Relaxed surfaces of Hf5Sn2 (P-3m1)

Miller indices refer to the conventional cell with roughly a = 5.0 Å, c = 21.3 Å. A slab's termination, or an adsorbate's site, needn't be the most stable one. Unless it was free, the lattice is the bulk crystal's, which may come from another functional.

A (0001) slab (15 Hf and 6 Sn atoms), relaxed in r2SCAN with the first 12 atoms held:
21
Lattice="4.9907 0 0 -2.4954 4.3221 0 0 0 34.5494" pbc="T T F"
Hf 0 0 12.164
Hf 2.495 1.441 13.546
Sn 0 2.881 13.816
Hf 0 0 15.211
Sn 2.495 1.441 16.616
Hf 0 2.881 16.77
Hf 0 0 18.178
Hf 2.495 1.441 19.603
Sn 0 2.881 19.687
Hf 0 0 21.13
Sn 2.495 1.441 22.574
Hf 0 2.881 22.658
Sn 2.495 1.441 7.338
Hf 0 2.881 7.863
Hf 0 0 9.217
Hf 2.495 1.441 10.366
Hf 0 2.881 10.874
Hf 0 0 24.06
Hf 2.495 1.441 25.424
Sn 0 2.881 25.924
Hf 0 0 26.824

A (0001) slab (30 Hf and 12 Sn atoms), relaxed in r2SCAN:
42
Lattice="4.9907 0 0 0 8.6442 0 0 0 35.9441" pbc="T T F"
Hf 0 0.02 7.776
Sn 2.495 1.475 8.602
Sn 0 5.808 8.67
Hf 0 2.893 9.138
Hf 2.495 7.214 9.21
Hf 0 0.031 10.519
Hf 2.495 4.317 10.496
Hf 2.495 1.482 11.719
Hf 0 5.754 11.742
Sn 0 2.889 12.05
Sn 2.495 7.229 12.098
Hf 0 0.007 13.416
Hf 2.495 4.325 13.415
Sn 2.495 1.444 14.756
Sn 0 5.775 14.753
Hf 0 2.887 15.111
Hf 2.495 7.211 15.154
Hf 0 0.009 16.473
Hf 2.495 4.323 16.47
Hf 2.495 1.44 17.733
Hf 0 5.766 17.719
Hf 0 2.882 18.212
Hf 2.495 7.2 18.225
Hf 0 -0.001 19.474
Hf 2.495 4.313 19.471
Hf 2.495 1.435 20.833
Hf 0 5.756 20.79
Sn 0 2.878 21.188
Sn 2.495 7.191 21.191
Hf 2.495 4.315 22.528
Hf 0 8.641 22.529
Sn 0 5.737 23.847
Sn 2.495 1.433 23.895
Hf 0 2.84 24.225
Hf 2.495 7.212 24.202
Hf 0 0.005 25.448
Hf 2.495 4.291 25.426
Hf 0 5.752 26.735
Hf 2.495 1.429 26.806
Sn 0 2.847 27.342
Sn 2.495 7.158 27.274
Hf 2.495 4.302 28.169

A (11-20) slab (75 Hf and 30 Sn atoms), relaxed in r2SCAN:
105
Lattice="8.6442 0 0 0 20.9441 0 0 0 24.9814" pbc="T T F"
Sn 2.592 3.198 7.01
Sn 6.052 17.747 7.01
Sn 5.928 5.989 7.248
Sn 2.669 9.018 7.17
Sn 5.975 11.926 7.17
Sn 2.716 14.955 7.248
Hf 3.008 6.086 7.501
Hf 5.608 8.98 7.533
Hf 3.036 11.965 7.533
Hf 5.636 14.858 7.501
Hf 2.836 0.274 7.588
Hf 5.582 2.969 7.577
Hf 3.062 17.975 7.577
Hf 5.808 20.67 7.588
Hf 8.538 1.537 7.712
Hf 8.611 4.564 7.719
Hf 8.63 7.516 7.673
Hf 0 10.472 7.672
Hf 0.014 13.428 7.673
Hf 0.033 16.38 7.719
Hf 0.106 19.407 7.712
Hf 4.369 1.467 9.93
Hf 1.528 2.868 9.896
Hf 4.331 4.551 9.899
Hf 4.326 7.508 9.931
Hf 4.322 10.472 9.912
Hf 4.318 13.436 9.931
Hf 4.314 16.394 9.899
Hf 7.116 18.076 9.896
Hf 4.275 19.478 9.93
Sn 7.207 3.162 10.03
Sn 1.485 5.965 9.981
Hf 7.186 6.112 10.006
Hf 1.467 8.95 9.981
Sn 7.171 9.031 9.985
Sn 1.473 11.913 9.985
Hf 7.177 11.995 9.981
Hf 1.458 14.832 10.006
Sn 7.16 14.979 9.981
Sn 1.437 17.783 10.03
Hf 7.199 0.204 10.06
Hf 1.445 20.74 10.06
Hf 2.914 0.282 12.491
Hf 0.041 1.521 12.491
Hf 5.756 2.818 12.491
Sn 2.873 3.203 12.491
Hf 0.018 4.563 12.491
Sn 5.739 5.915 12.491
Hf 2.873 6.148 12.491
Hf 0.009 7.52 12.491
Hf 5.778 8.913 12.491
Sn 2.9 9.057 12.491
Hf 0 10.472 12.491
Sn 5.744 11.887 12.491
Hf 2.866 12.031 12.491
Hf 8.635 13.424 12.491
Hf 5.771 14.796 12.491
Sn 2.905 15.029 12.491
Hf 8.626 16.382 12.491
Sn 5.771 17.742 12.491
Hf 2.888 18.126 12.491
Hf 8.603 19.423 12.491
Hf 5.73 20.662 12.491
Hf 7.199 0.204 14.921
Hf 1.445 20.74 14.921
Sn 7.207 3.162 14.952
Sn 1.485 5.965 15.001
Hf 7.186 6.112 14.976
Hf 1.467 8.95 15.001
Sn 7.171 9.031 14.996
Sn 1.473 11.913 14.996
Hf 7.177 11.995 15.001
Hf 1.458 14.832 14.976
Sn 7.16 14.979 15.001
Sn 1.437 17.783 14.952
Hf 4.369 1.467 15.051
Hf 1.528 2.868 15.085
Hf 4.331 4.551 15.082
Hf 4.326 7.508 15.05
Hf 4.322 10.472 15.069
Hf 4.318 13.436 15.05
Hf 4.314 16.394 15.082
Hf 7.116 18.076 15.085
Hf 4.275 19.478 15.051
Hf 8.538 1.537 17.27
Hf 8.611 4.564 17.263
Hf 8.63 7.516 17.308
Hf 0 10.472 17.309
Hf 0.014 13.428 17.308
Hf 0.033 16.38 17.263
Hf 0.106 19.407 17.27
Hf 2.836 0.274 17.394
Hf 5.582 2.969 17.404
Hf 5.608 8.98 17.449
Hf 3.036 11.965 17.449
Hf 3.062 17.975 17.404
Hf 5.808 20.67 17.394
Hf 3.008 6.086 17.481
Hf 5.636 14.858 17.481
Sn 5.928 5.989 17.733
Sn 2.716 14.955 17.733
Sn 2.669 9.018 17.811
Sn 5.975 11.926 17.811
Sn 2.592 3.198 17.971
Sn 6.052 17.747 17.971

A (11-21) slab (75 Hf and 30 Sn atoms), relaxed in r2SCAN with the first 39 atoms held:
105
Lattice="8.6442 0 0 4.3221 21.0923 0 0 0 27.2374" pbc="T T F"
Sn 10.085 10.946 11.414
Hf 7.203 11.03 11.424
Hf 4.322 12.445 11.592
Hf 10.085 13.843 11.759
Sn 7.203 13.995 11.777
Hf 4.322 15.391 11.943
Sn 10.085 16.775 12.108
Hf 7.203 17.044 12.14
Hf 4.322 18.416 12.304
Hf 10.085 19.69 12.456
Hf 7.203 20.132 12.508
Hf 8.644 0.314 12.66
Hf 5.763 1.686 12.824
Sn 2.881 1.955 12.856
Hf 8.644 3.34 13.021
Sn 5.763 4.736 13.187
Hf 2.881 4.888 13.205
Hf 8.644 6.286 13.372
Hf 5.763 7.701 13.54
Sn 2.881 7.784 13.55
Hf 8.644 9.218 13.721
Hf 2.881 10.734 13.902
Sn 5.763 10.651 13.892
Hf 8.644 12.149 14.07
Hf 5.763 13.547 14.237
Sn 2.881 13.7 14.255
Hf 8.644 15.095 14.421
Sn 5.763 16.48 14.586
Hf 11.526 16.749 14.618
Hf 8.644 18.121 14.782
Hf 5.763 19.395 14.933
Hf 11.526 19.837 14.986
Hf 4.322 0.019 15.138
Hf 1.441 1.391 15.301
Sn 7.203 1.66 15.333
Hf 4.322 3.045 15.498
Sn 1.441 4.44 15.665
Hf 7.203 4.593 15.683
Hf 4.322 5.991 15.849
Sn 2.438 2.79 7.213
Hf 10.183 20.279 7.783
Hf 3.085 0.027 7.908
Hf 8.46 0.959 7.959
Hf 5.486 2.239 7.992
Sn 5.878 5.35 8.016
Sn 2.648 8.424 8.248
Hf 8.55 3.916 8.281
Hf 2.975 5.488 8.25
Hf 8.602 6.859 8.582
Hf 5.586 8.305 8.639
Sn 5.966 11.262 8.634
Hf 8.638 9.785 8.935
Hf 3.032 11.29 9.005
Sn 11.359 14.292 9.049
Hf 8.649 12.715 9.287
Sn 6.004 17.002 9.288
Hf 5.619 14.106 9.35
Hf 8.68 15.63 9.632
Hf 11.668 17.292 9.659
Hf 8.649 18.688 9.918
Hf 5.681 19.865 9.869
Hf 1.628 1.862 10.118
Hf 11.565 20.372 10.196
Hf 4.483 0.534 10.33
Sn 7.265 2.26 10.43
Hf 4.322 3.643 10.458
Sn 1.468 4.993 10.692
Hf 7.177 5.199 10.742
Hf 4.308 6.565 10.839
Hf 10.111 7.986 11.034
Sn 7.171 8.091 11.07
Hf 4.316 9.517 11.176
Hf 10.108 7.413 16.036
Sn 7.169 7.494 16.03
Hf 4.308 8.917 16.269
Hf 7.172 10.429 16.385
Sn 10.103 10.375 16.378
Hf 4.302 11.85 16.612
Sn 7.174 13.376 16.724
Hf 10.122 13.298 16.756
Hf 4.317 14.822 16.948
Sn 10.118 16.24 17.025
Hf 7.213 16.41 17.006
Hf 4.367 17.819 17.225
Hf 10.149 19.198 17.411
Hf 7.245 19.59 17.484
Hf 12.856 20.915 17.469
Hf 5.53 1.256 17.708
Hf 8.595 2.814 17.775
Hf 3.02 4.291 18.096
Sn 2.564 1.371 18.21
Hf 8.619 5.729 18.158
Sn 5.925 4.175 18.409
Hf 5.584 7.157 18.443
Hf 8.623 8.657 18.503
Sn 2.646 7.143 18.842
Hf 2.996 10.106 18.826
Hf 8.618 11.593 18.861
Sn 5.928 10.063 19.131
Hf 5.598 13.03 19.141
Hf 8.594 14.577 19.159
Hf 8.593 17.44 19.352
Hf 11.537 15.871 19.46
Sn 11.293 12.958 19.552
Sn 5.787 16.084 19.588

A (11-22) slab (75 Hf and 30 Sn atoms), relaxed in r2SCAN with the first 39 atoms held:
105
Lattice="8.6442 0 0 0 21.5305 0 0 0 26.8539" pbc="T T F"
Sn 5.763 3.482 11.36
Hf 2.881 3.632 11.396
Hf 4.322 14.21 11.351
Hf 0 5.001 11.722
Sn 1.441 15.566 11.674
Hf 7.203 15.83 11.737
Hf 5.763 6.387 12.052
Sn 2.881 6.469 12.072
Hf 4.322 17.174 12.057
Hf 0 7.873 12.406
Hf 1.441 18.422 12.355
Hf 7.203 18.855 12.458
Sn 5.763 9.277 12.741
Hf 2.881 9.359 12.76
Hf 4.322 20.103 12.755
Sn 7.203 0.18 13.138
Hf 0 10.745 13.091
Hf 1.441 21.447 13.076
Hf 5.763 12.115 13.417
Hf 4.322 1.537 13.462
Sn 2.881 12.264 13.453
Sn 1.441 2.904 13.788
Hf 7.203 3.053 13.823
Hf 0 13.631 13.778
Hf 4.322 4.423 14.149
Sn 5.763 14.988 14.102
Hf 2.881 15.251 14.164
Hf 1.441 5.809 14.48
Sn 7.203 5.891 14.499
Hf 0 16.595 14.485
Hf 4.322 7.295 14.834
Hf 5.763 17.843 14.782
Hf 2.881 18.277 14.885
Sn 1.441 8.699 15.168
Hf 7.203 8.781 15.188
Hf 0 19.525 15.183
Hf 4.322 10.167 15.518
Hf 5.763 20.869 15.503
Sn 2.881 21.132 15.566
Hf 8.558 9.069 7.836
Sn 5.774 10.416 7.796
Hf 1.595 19.44 7.793
Hf 7.445 20.013 7.79
Sn 6.999 1.401 7.923
Hf 2.875 10.643 8.001
Hf 4.242 21.193 8.194
Hf 1.328 0.968 8.277
Sn 2.689 13.555 8.306
Hf 8.597 11.844 8.442
Sn 1.665 4.048 8.647
Hf 5.596 13.281 8.664
Hf 4.363 2.577 8.838
Sn 5.982 16.145 8.891
Hf 7.384 4.112 8.986
Hf 0.005 14.727 9.077
Hf 3.01 16.388 9.303
Hf 4.344 5.469 9.381
Sn 7.07 6.984 9.464
Hf 1.414 6.892 9.569
Hf 8.616 17.729 9.721
Hf 5.685 18.919 9.789
Hf 4.293 8.439 9.926
Hf 2.918 19.377 10.228
Sn 1.465 9.8 10.329
Hf 7.205 9.886 10.365
Hf 0.074 20.619 10.352
Hf 5.841 0.409 10.573
Hf 4.311 11.28 10.663
Sn 2.898 0.758 10.759
Hf 0.028 2.107 10.934
Hf 1.493 12.682 10.96
Sn 7.195 12.827 11.035
Hf 1.488 11.561 15.888
Sn 7.185 11.666 15.861
Hf 0.014 0.902 15.954
Sn 5.76 2.378 16.205
Hf 4.308 13.084 16.247
Hf 2.744 2.497 16.443
Hf 8.548 3.881 16.454
Sn 1.46 14.44 16.476
Hf 7.211 14.64 16.501
Hf 5.687 5.373 16.887
Hf 4.391 16.001 16.87
Sn 2.815 5.406 17.035
Hf 1.555 17.29 17.22
Hf 0.02 6.728 17.269
Hf 7.288 17.697 17.313
Hf 4.304 19.006 17.436
Hf 2.994 8.302 17.596
Sn 5.926 8.186 17.849
Hf 8.632 9.682 17.809
Hf 1.273 20.327 17.869
Hf 4.42 0.422 18.113
Hf 5.578 11.067 18.213
Sn 7.008 20.485 18.295
Hf 8.586 12.587 18.42
Hf 7.518 1.863 18.588
Sn 2.636 10.999 18.667
Hf 4.532 3.229 18.797
Hf 2.89 13.904 18.87
Hf 8.598 15.39 18.949
Hf 1.243 4.052 18.995
Sn 5.789 14.026 19.038
Sn 1.868 1.306 19.262
Sn 7.176 4.8 19.286
